Relaxed structures from a DFT study of As(OEt)3 adsorbed on α-cristobalite SiO2(101) with 4.9 single silanols per nm²

They can include metastable forms and reference structures, such as a clean host or a free molecule. Learned potentials proposed many of the starting structures, and made any amorphous part.

A slab (AsC6H31O67Si32), relaxed in r2SCAN+rVV10 with the first 40 atoms held:
137
Lattice="12.8567 0 0 -2.0524 12.6918 0 0 0 32" pbc="T T F"
H 7.08 2.814 5
H 3.353 5.987 5
H -0.375 9.16 5
H 8.755 12.333 5
H 1.73 0.184 5.474
H 10.859 3.357 5.474
H 7.132 6.53 5.474
H 3.405 9.703 5.474
O 5.86 1.102 6.332
O 2.133 4.275 6.332
O 11.262 7.448 6.332
O 7.535 10.621 6.332
Si 6.589 2.542 6.355
Si 2.862 5.715 6.355
Si -0.866 8.888 6.355
Si 8.264 12.061 6.355
Si 2.254 0.294 6.843
O 9.267 0.518 6.773
Si 11.383 3.467 6.843
O 5.539 3.691 6.773
Si 7.656 6.64 6.843
O 1.812 6.864 6.773
Si 3.929 9.813 6.843
O 10.941 10.037 6.773
O 0 2.816 6.898
O 9.129 5.989 6.898
O 5.402 9.162 6.898
O 1.675 12.335 6.898
Si 5.232 0.017 7.345
O 2.383 1.84 7.29
Si 1.505 3.19 7.345
O 11.512 5.013 7.29
Si 10.634 6.363 7.345
O 7.785 8.186 7.29
Si 6.907 9.536 7.345
O 4.058 11.358 7.29
O 7.806 2.577 7.414
O 4.078 5.75 7.414
O 0.351 8.923 7.414
O 9.48 12.096 7.414
Si 9.109 1.721 7.845
Si 5.377 4.892 7.85
O 10.406 2.681 7.863
O 6.68 5.848 7.863
Si 1.649 8.063 7.852
O 2.953 9.018 7.864
Si 10.781 11.237 7.853
O -0.775 12.195 7.863
O 5.232 0.654 8.829
O 1.525 3.846 8.815
O 10.659 7.016 8.82
O 6.901 10.165 8.833
O 8.952 1.132 9.34
O 5.193 4.305 9.343
O 1.448 7.468 9.339
O 10.597 10.66 9.35
O 0.08 2.189 10.247
Si 4.59 0.436 10.293
Si 0.859 3.609 10.257
O 9.186 5.396 10.252
Si 9.991 6.801 10.266
O 5.478 8.546 10.338
Si 6.261 9.959 10.3
O 1.761 11.707 10.308
O 3.583 1.653 10.636
O -0.167 4.812 10.586
O 8.992 8.02 10.605
O 5.252 11.174 10.639
Si 9.437 1.385 10.862
Si 5.682 4.537 10.868
Si 1.946 7.679 10.867
Si 11.096 10.879 10.878
O 7.154 3.918 11.113
O 3.408 7.036 11.084
O -0.301 10.244 11.118
O 10.895 0.767 11.163
O 9.559 2.96 11.196
O 5.81 6.101 11.227
O 2.08 9.246 11.215
O -1.631 12.45 11.228
O 5.775 0.463 11.394
Si 12.451 1.131 11.38
O 2.022 3.642 11.375
Si 8.695 4.313 11.354
O 11.148 6.8 11.397
Si 4.935 7.45 11.405
O 7.448 10.005 11.398
Si 1.244 10.617 11.397
Si -0.387 5.931 11.739
O 8.365 0.652 11.82
Si 3.344 2.794 11.768
O 4.636 3.774 11.84
O 0.891 6.914 11.833
Si 8.764 9.139 11.758
O 10.037 10.131 11.846
Si 5.059 12.315 11.769
O -0.156 1.787 12.854
O 8.913 4.926 12.853
O 5.034 8.005 12.922
O 1.417 11.202 12.9
H 0.758 1.749 13.175
O 2.99 2.167 13.213
H 9.833 4.942 13.155
O -0.75 5.201 13.153
H 5.875 8.367 13.22
O 8.432 8.431 13.184
H 2.317 11.332 13.22
O 4.869 11.623 13.219
H -0.315 4.362 13.339
H 8.809 7.563 13.354
H 3.722 1.78 13.744
H 7.675 12.233 13.92
H 9.344 1.997 14.033
H 5.161 12.184 13.963
As 6.63 2.294 14.234
H 6.741 5.06 14.432
O 5.147 1.352 14.611
H 4.35 4.328 14.651
C 9.928 0.09 14.842
H 10.992 0.33 14.866
O 7.711 1.025 14.907
C 9.117 1.361 14.899
H 4.578 5.957 15.285
C 6.338 4.731 15.396
C 4.836 4.907 15.439
H 1.005 12.614 15.36
O 6.727 3.363 15.652
H 7.644 12.139 15.692
H 9.333 1.937 15.803
C 4.953 0.778 15.925
H 3.445 12.522 15.967
C 3.473 0.569 16.135
H 2.94 1.522 16.117
H 6.827 5.319 16.175
H 4.436 4.584 16.401
H 5.375 1.451 16.675
H 3.3 0.097 17.104

A slab (AsC6H31O67Si32), relaxed in r2SCAN+rVV10 with the first 40 atoms held:
137
Lattice="12.8567 0 0 -2.0524 12.6918 0 0 0 32" pbc="T T F"
H 7.08 2.814 5
H 3.353 5.987 5
H -0.375 9.16 5
H 8.755 12.333 5
H 1.73 0.184 5.474
H 10.859 3.357 5.474
H 7.132 6.53 5.474
H 3.405 9.703 5.474
O 5.86 1.102 6.332
O 2.133 4.275 6.332
O 11.262 7.448 6.332
O 7.535 10.621 6.332
Si 6.589 2.542 6.355
Si 2.862 5.715 6.355
Si -0.866 8.888 6.355
Si 8.264 12.061 6.355
Si 2.254 0.294 6.843
O 9.267 0.518 6.773
Si 11.383 3.467 6.843
O 5.539 3.691 6.773
Si 7.656 6.64 6.843
O 1.812 6.864 6.773
Si 3.929 9.813 6.843
O 10.941 10.037 6.773
O 0 2.816 6.898
O 9.129 5.989 6.898
O 5.402 9.162 6.898
O 1.675 12.335 6.898
Si 5.232 0.017 7.345
O 2.383 1.84 7.29
Si 1.505 3.19 7.345
O 11.512 5.013 7.29
Si 10.634 6.363 7.345
O 7.785 8.186 7.29
Si 6.907 9.536 7.345
O 4.058 11.358 7.29
O 7.806 2.577 7.414
O 4.078 5.75 7.414
O 0.351 8.923 7.414
O 9.48 12.096 7.414
Si 1.644 8.064 7.847
Si 10.784 11.24 7.849
Si 9.105 1.718 7.851
O 10.407 2.674 7.865
Si 5.377 4.892 7.854
O 6.68 5.846 7.864
O 2.953 9.013 7.866
O -0.774 12.199 7.862
O 5.26 0.667 8.817
O 1.546 3.838 8.82
O 10.639 6.996 8.83
O 6.93 10.153 8.841
O 8.921 1.124 9.344
O 1.373 7.487 9.328
O 5.192 4.32 9.356
O 10.632 10.667 9.35
O 0.087 2.166 10.21
O 1.817 11.65 10.241
Si 4.614 0.396 10.263
Si 0.875 3.581 10.256
O 9.214 5.359 10.302
Si 10.005 6.773 10.296
O 5.494 8.493 10.27
Si 6.288 9.903 10.303
O 3.573 1.58 10.612
O -0.147 4.777 10.603
O 9.011 7.988 10.657
O 5.283 11.122 10.651
Si 1.932 7.651 10.836
Si 9.416 1.345 10.869
Si 5.669 4.514 10.892
O 3.397 6.99 10.911
Si -1.733 10.888 10.878
O 10.892 0.736 11.111
O 7.14 3.899 11.133
O -0.264 10.277 11.144
O 9.528 2.912 11.224
O 2.093 9.207 11.241
O -1.617 12.459 11.247
Si 12.435 1.127 11.349
O 5.772 6.074 11.302
Si 4.89 7.431 11.34
O 5.787 0.442 11.372
O 2.03 3.579 11.39
Si 8.686 4.28 11.393
O 11.194 6.779 11.393
O 7.443 9.906 11.438
Si 1.296 10.604 11.374
Si 3.35 2.716 11.746
O 8.387 0.561 11.845
O 4.622 3.711 11.836
Si -0.36 5.898 11.755
O 0.926 6.877 11.841
Si 8.811 9.113 11.813
O 10.064 10.137 11.826
Si 5.045 12.272 11.768
O -0.211 1.823 12.814
O 4.842 8.114 12.798
O 1.561 11.267 12.842
O 8.855 4.866 12.897
H 0.7 1.802 13.143
H 2.487 11.262 13.132
O 3.005 2.002 13.172
H 9.74 5.14 13.169
O -0.686 5.171 13.175
O 4.655 11.645 13.21
H 8.276 11.8 13.242
H 3.373 1.123 13.318
H -0.438 4.242 13.254
O 8.745 8.472 13.289
H 5.495 7.963 13.506
H 6.681 5.539 13.748
H 7.902 8.247 13.712
H 5.29 11.074 13.686
H 5.016 5.742 14.342
C 8.499 11.854 14.308
H 11.037 0.122 14.499
C 6.051 5.566 14.636
H 9.194 11.05 14.555
H 4.141 9.473 14.667
O 6.538 10.501 14.814
O 6.505 7.923 14.941
H 6.532 12.551 14.866
H 6.109 4.586 15.114
H 2.102 8.131 15.091
C 7.23 11.749 15.113
H 3.551 7.205 15.483
C 6.542 6.62 15.594
C 3.766 9.338 15.682
C 2.953 8.07 15.773
H 7.574 6.42 15.898
H 3.167 10.213 15.945
As 6.545 9.302 16.139
H 7.434 11.807 16.189
H 5.912 6.658 16.489
O 4.861 9.3 16.631
H 2.58 7.917 16.786

A slab (AsC6H31O67Si32), relaxed in r2SCAN+rVV10 with the first 40 atoms held:
137
Lattice="12.8567 0 0 -2.0524 12.6918 0 0 0 32" pbc="T T F"
H 7.08 2.814 5
H 3.353 5.987 5
H -0.375 9.16 5
H 8.755 12.333 5
H 1.73 0.184 5.474
H 10.859 3.357 5.474
H 7.132 6.53 5.474
H 3.405 9.703 5.474
O 5.86 1.102 6.332
O 2.133 4.275 6.332
O 11.262 7.448 6.332
O 7.535 10.621 6.332
Si 6.589 2.542 6.355
Si 2.862 5.715 6.355
Si -0.866 8.888 6.355
Si 8.264 12.061 6.355
Si 2.254 0.294 6.843
O 9.267 0.518 6.773
Si 11.383 3.467 6.843
O 5.539 3.691 6.773
Si 7.656 6.64 6.843
O 1.812 6.864 6.773
Si 3.929 9.813 6.843
O 10.941 10.037 6.773
O 0 2.816 6.898
O 9.129 5.989 6.898
O 5.402 9.162 6.898
O 1.675 12.335 6.898
Si 5.232 0.017 7.345
O 2.383 1.84 7.29
Si 1.505 3.19 7.345
O 11.512 5.013 7.29
Si 10.634 6.363 7.345
O 7.785 8.186 7.29
Si 6.907 9.536 7.345
O 4.058 11.358 7.29
O 7.806 2.577 7.414
O 4.078 5.75 7.414
O 0.351 8.923 7.414
O 9.48 12.096 7.414
Si 10.776 11.239 7.844
Si 9.105 1.717 7.854
O 10.407 2.674 7.864
Si 5.376 4.892 7.858
O 6.681 5.844 7.865
Si 1.648 8.068 7.855
O 2.957 9.014 7.865
O -0.773 12.189 7.865
O 5.296 0.654 8.822
O 1.544 3.821 8.83
O 10.639 6.983 8.836
O 6.955 10.156 8.83
O 8.921 1.133 9.349
O 10.535 10.666 9.332
O 5.168 4.344 9.366
O 1.422 7.543 9.367
O 0.084 2.132 10.211
O 1.82 11.616 10.176
Si 4.635 0.351 10.255
Si 0.883 3.54 10.27
O 9.223 5.319 10.3
Si 10.004 6.738 10.299
O 5.531 8.468 10.262
Si 6.315 9.889 10.28
O 3.589 1.538 10.582
O -0.125 4.746 10.631
O 5.283 11.084 10.61
O 8.996 7.942 10.666
Si 11.084 10.854 10.838
Si 9.4 1.325 10.884
Si 5.643 4.501 10.909
Si 1.927 7.705 10.897
O 3.404 7.083 11.041
O -0.303 10.206 10.956
O 10.88 0.719 11.116
O 7.121 3.889 11.105
O -1.633 12.414 11.24
Si 12.427 1.091 11.349
O 9.5 2.887 11.276
Si 1.208 10.645 11.323
O 5.782 0.363 11.394
O 2.037 3.507 11.406
Si 8.661 4.262 11.4
O 5.729 6.048 11.372
O 11.192 6.745 11.397
Si 4.937 7.454 11.384
O 2.03 9.248 11.389
O 7.469 9.909 11.41
Si 3.363 2.641 11.745
O 8.364 0.524 11.833
O 4.616 3.66 11.841
Si -0.355 5.876 11.767
Si 8.81 9.088 11.804
O 10.078 10.088 11.839
Si 5.055 12.195 11.765
O 0.915 6.877 11.853
O 1.315 11.522 12.681
O -0.208 1.78 12.815
O 8.784 4.888 12.893
O 5.143 8.113 12.858
H 4.999 9.064 12.961
H 3.265 0.901 13.111
H 0.699 1.744 13.148
O 3.083 1.855 13.147
O 4.852 11.371 13.144
H 9.668 5.104 13.209
O -0.666 5.167 13.199
H -0.432 4.236 13.281
O 8.694 8.463 13.292
H 7.936 7.898 13.463
H 5.992 1.656 13.58
H 0.109 8.771 13.551
H 1.315 11.104 13.572
H 4.269 11.726 13.842
H -1.068 9.953 14.164
C -0.442 9.101 14.434
H 7.374 1.169 14.589
C 6.404 1.668 14.59
H -1.1 8.284 14.735
H 3.438 9.243 14.838
H 6.559 2.713 14.867
O 1.338 10.552 15.138
O 3.206 12.32 15.197
H 4.966 7.383 15.448
H 5 9.871 15.391
H 4.486 1.531 15.55
C 5.455 1.023 15.568
C 0.5 9.45 15.559
C 4.108 9.32 15.7
H 1.141 8.6 15.818
C 4.465 7.953 16.23
As 2.315 11.352 16.427
H 3.569 7.411 16.536
H -0.056 9.743 16.456
H 5.86 1.073 16.584
O 3.459 10.061 16.758
H 5.129 8.037 17.091

A slab (AsC6H31O67Si32), relaxed in r2SCAN+rVV10 with the first 40 atoms held:
137
Lattice="12.8567 0 0 -2.0524 12.6918 0 0 0 32" pbc="T T F"
H 7.08 2.814 5
H 3.353 5.987 5
H -0.375 9.16 5
H 8.755 12.333 5
H 1.73 0.184 5.474
H 10.859 3.357 5.474
H 7.132 6.53 5.474
H 3.405 9.703 5.474
O 5.86 1.102 6.332
O 2.133 4.275 6.332
O 11.262 7.448 6.332
O 7.535 10.621 6.332
Si 6.589 2.542 6.355
Si 2.862 5.715 6.355
Si -0.866 8.888 6.355
Si 8.264 12.061 6.355
Si 2.254 0.294 6.843
O 9.267 0.518 6.773
Si 11.383 3.467 6.843
O 5.539 3.691 6.773
Si 7.656 6.64 6.843
O 1.812 6.864 6.773
Si 3.929 9.813 6.843
O 10.941 10.037 6.773
O 0 2.816 6.898
O 9.129 5.989 6.898
O 5.402 9.162 6.898
O 1.675 12.335 6.898
Si 5.232 0.017 7.345
O 2.383 1.84 7.29
Si 1.505 3.19 7.345
O 11.512 5.013 7.29
Si 10.634 6.363 7.345
O 7.785 8.186 7.29
Si 6.907 9.536 7.345
O 4.058 11.358 7.29
O 7.806 2.577 7.414
O 4.078 5.75 7.414
O 0.351 8.923 7.414
O 9.48 12.096 7.414
Si 9.105 1.721 7.846
Si 1.649 8.064 7.849
O 10.41 2.672 7.864
Si 5.38 4.893 7.851
O 6.68 5.85 7.862
O 2.952 9.019 7.864
Si 10.779 11.236 7.85
O -0.777 12.194 7.865
O 5.224 0.64 8.836
O 1.53 3.815 8.831
O 10.677 7.021 8.816
O 6.932 10.172 8.827
O 8.893 1.156 9.341
O 5.214 4.313 9.349
O 1.448 7.473 9.339
O 10.585 10.644 9.342
O 9.268 5.325 10.215
Si 4.597 0.433 10.31
O 0.12 2.188 10.343
Si 0.908 3.599 10.299
Si 10.019 6.758 10.258
O 5.465 8.55 10.274
Si 6.272 9.952 10.281
O 1.718 11.73 10.334
O -0.116 4.809 10.619
O 8.976 7.939 10.604
O 5.285 11.182 10.613
O 3.607 1.661 10.667
Si 9.433 1.356 10.852
Si 5.724 4.555 10.869
Si 1.962 7.692 10.859
Si 11.081 10.836 10.87
O 10.899 0.701 11.005
O 7.195 3.934 11.106
O 3.422 7.045 11.069
O -0.312 10.201 11.102
O 9.582 2.917 11.247
O 5.845 6.128 11.209
O 2.096 9.261 11.205
O -1.645 12.397 11.256
O 5.789 0.435 11.4
Si 12.425 1.082 11.384
O 2.081 3.65 11.406
Si 8.743 4.292 11.354
O 11.177 6.793 11.389
Si 4.951 7.465 11.367
O 7.447 9.935 11.397
Si 1.227 10.608 11.397
Si 8.761 9.065 11.749
O 8.4 0.606 11.839
Si 3.416 2.813 11.798
O 4.686 3.805 11.847
Si -0.354 5.941 11.75
O 0.913 6.94 11.841
O 10.032 10.064 11.834
Si 5.077 12.3 11.772
O 8.963 4.99 12.815
O -0.238 1.686 12.879
O 5.054 8.075 12.865
O 1.525 11.094 12.909
H 8.466 12.013 13.05
H 9.87 4.963 13.15
O -0.706 5.244 13.183
H 5.928 8.311 13.195
O 8.48 8.353 13.187
O 4.946 11.623 13.237
O 3.27 2.197 13.285
H 8.674 7.41 13.251
H -0.235 4.435 13.409
H 4.131 11.137 13.401
H 0.983 11.699 13.44
H 2.521 1.624 13.489
H 12.594 1.008 13.585
H -0.706 10.177 14.012
C 8.26 12.103 14.115
H 0.673 8.097 14.154
H 4.921 0.377 14.274
H 7.328 11.573 14.314
H 10.16 0.466 14.352
O 10.613 12.232 14.648
H 9.535 10.46 14.672
H 11.284 8.907 14.877
C -0.695 9.56 14.914
C 9.38 11.512 14.925
C 0.576 8.756 15.019
H 1.446 9.412 15.042
O 0.287 12.687 14.981
C 4.757 0.061 15.303
H 2.776 11.666 15.363
C 3.42 0.541 15.801
H 3.356 1.63 15.751
H 5.55 0.492 15.917
H 0.568 8.144 15.922
H 9.156 11.571 15.998
As -1.089 12.128 16.02
O -0.841 10.389 16.09
H 3.272 0.237 16.844

The free adsorbate (AsC6H15O3), relaxed in r2SCAN+rVV10:
25
AsC6H15O3
As 0.933 0.047 1.155
C 1.978 3.262 -1.058
C 1.455 2.523 0.15
O 1.357 1.136 -0.189
H 2.964 2.889 -1.337
H 1.307 3.125 -1.906
H 2.056 4.329 -0.845
H 0.469 2.904 0.44
H 2.129 2.662 1.006
C 0.154 -3.524 -0.577
C 0.444 -2.566 0.554
O 0.691 -1.277 -0.016
H 1.001 -3.568 -1.262
H -0.033 -4.526 -0.187
H -0.723 -3.199 -1.137
H 1.318 -2.901 1.127
H -0.409 -2.521 1.244
C -2.671 -0.406 0.304
C -1.648 0.708 0.335
O -0.754 0.54 1.447
H -2.19 -1.364 0.108
H -3.2 -0.469 1.256
H -3.403 -0.224 -0.486
H -1.085 0.744 -0.602
H -2.137 1.677 0.475
